Relaxed surfaces of Mg5Zn2O7 (C2/m)

Miller indices refer to the conventional cell with roughly a = 9.4 Å, b = 4.2 Å, c = 6.7 Å, beta = 98.1°. A slab's termination, or an adsorbate's site, needn't be the most stable one. Unless it was free, the lattice is the bulk crystal's, which may come from another functional.

A (010) slab (25 Mg, 35 O and 10 Zn atoms), relaxed in r2SCAN:
70
Lattice="6.6773 0 0 1.3224 9.3586 0 0 0 22.7592" pbc="T T F"
O 2.005 0.673 7.112
O 3.325 3.333 7.147
O 0.661 4.679 7.144
O 4.674 6.026 7.147
O 5.995 8.686 7.112
Mg 0 0 7.197
Mg 4.009 1.335 7.192
O 6.011 1.992 7.153
Mg 1.318 2.687 7.185
Zn 5.321 4.005 7.172
Zn 2.679 5.353 7.172
Mg 6.682 6.672 7.185
O 1.989 7.367 7.153
Mg 3.99 8.023 7.192
Zn 2.013 0.679 9.244
Zn 5.987 8.68 9.244
O 0 0 9.269
O 4.019 1.373 9.27
Mg 6.013 2.01 9.274
O 1.318 2.708 9.271
Mg 3.33 3.357 9.274
O 5.331 4.012 9.284
Mg 0.661 4.679 9.273
O 2.669 5.347 9.284
Mg 4.669 6.002 9.274
O 6.681 6.651 9.271
Mg 1.987 7.349 9.274
O 3.98 7.985 9.27
Mg 0 0 11.38
O 2.009 0.667 11.38
Mg 4.006 1.321 11.38
O 6.022 1.968 11.38
Mg 1.327 2.669 11.38
O 3.317 3.301 11.38
Zn 5.326 4.003 11.38
O 0.661 4.679 11.38
Zn 2.673 5.355 11.38
O 4.683 6.058 11.38
Mg 6.673 6.689 11.38
O 1.977 7.39 11.38
Mg 3.993 8.038 11.38
O 5.991 8.692 11.38
O 0 0 13.49
Zn 2.013 0.679 13.515
O 4.019 1.373 13.49
Mg 6.013 2.01 13.485
O 1.318 2.708 13.488
Mg 3.33 3.357 13.485
O 5.331 4.012 13.475
Mg 0.661 4.679 13.486
O 2.669 5.347 13.475
Mg 4.669 6.002 13.485
O 6.681 6.651 13.488
Mg 1.987 7.349 13.485
O 3.98 7.985 13.49
Zn 5.987 8.68 13.515
Mg 0 0 15.562
O 2.005 0.673 15.647
Mg 4.009 1.335 15.567
O 6.011 1.992 15.606
Mg 1.318 2.687 15.574
O 3.325 3.333 15.612
Zn 5.321 4.005 15.587
O 0.661 4.679 15.616
Zn 2.679 5.353 15.587
O 4.674 6.026 15.612
Mg 6.682 6.672 15.574
O 1.989 7.367 15.606
Mg 3.99 8.023 15.567
O 5.995 8.686 15.647

A (10-1) slab (20 Mg, 28 O and 8 Zn atoms), relaxed in r2SCAN with the first 20 atoms held:
56
Lattice="4.2196 0 0 0 10.7824 0 0 0 25.517" pbc="T T F"
O 0 8.745 10.888
Mg 2.11 8.714 10.898
Zn 0 6.637 11.292
O 2.11 6.631 11.299
Mg 2.11 4.572 11.72
O 0 4.539 11.753
Mg 0 2.478 12.133
O 2.11 2.51 12.101
O 0 0.418 12.554
Zn 2.11 0.413 12.561
Mg 0 9.118 12.956
O 2.11 9.086 12.965
O 0 7.049 13.376
Mg 2.11 7.049 13.376
Mg 0 4.981 13.796
O 2.11 5.012 13.786
O 0 2.898 14.197
Zn 2.11 2.903 14.19
Mg 0 0.839 14.618
O 2.11 0.806 14.651
O 2.11 5.53 7.109
Mg 0 5.478 7.179
O 0 3.552 7.586
Mg 2.11 3.605 7.649
O 2.11 1.6 8.027
Mg 0 1.582 8.059
O 0 10.367 8.414
Zn 2.11 10.362 8.44
O 2.11 8.355 8.845
Mg 0 8.388 8.871
O 0 6.309 9.042
Mg 2.11 6.274 9.051
Zn 0 4.106 9.67
O 2.11 4.136 9.671
O 0 2.024 10.101
Mg 2.11 2.042 10.088
Mg 0 0 10.508
O 2.11 0.001 10.522
Mg 2.11 9.531 15.006
O 0 9.557 14.965
Zn 0 7.489 15.444
O 2.11 7.481 15.426
Mg 2.11 5.413 15.843
O 0 5.366 15.853
O 2.11 3.27 16.431
Mg 0 3.264 16.467
O 0 1.2 16.677
Mg 2.11 1.17 16.666
Zn 0 9.968 17.058
O 2.11 9.957 17.082
O 0 7.958 17.541
Mg 2.11 7.968 17.459
Mg 0 5.938 17.868
O 2.11 5.984 17.884
Zn 2.11 4.059 18.349
O 0 4.006 18.411
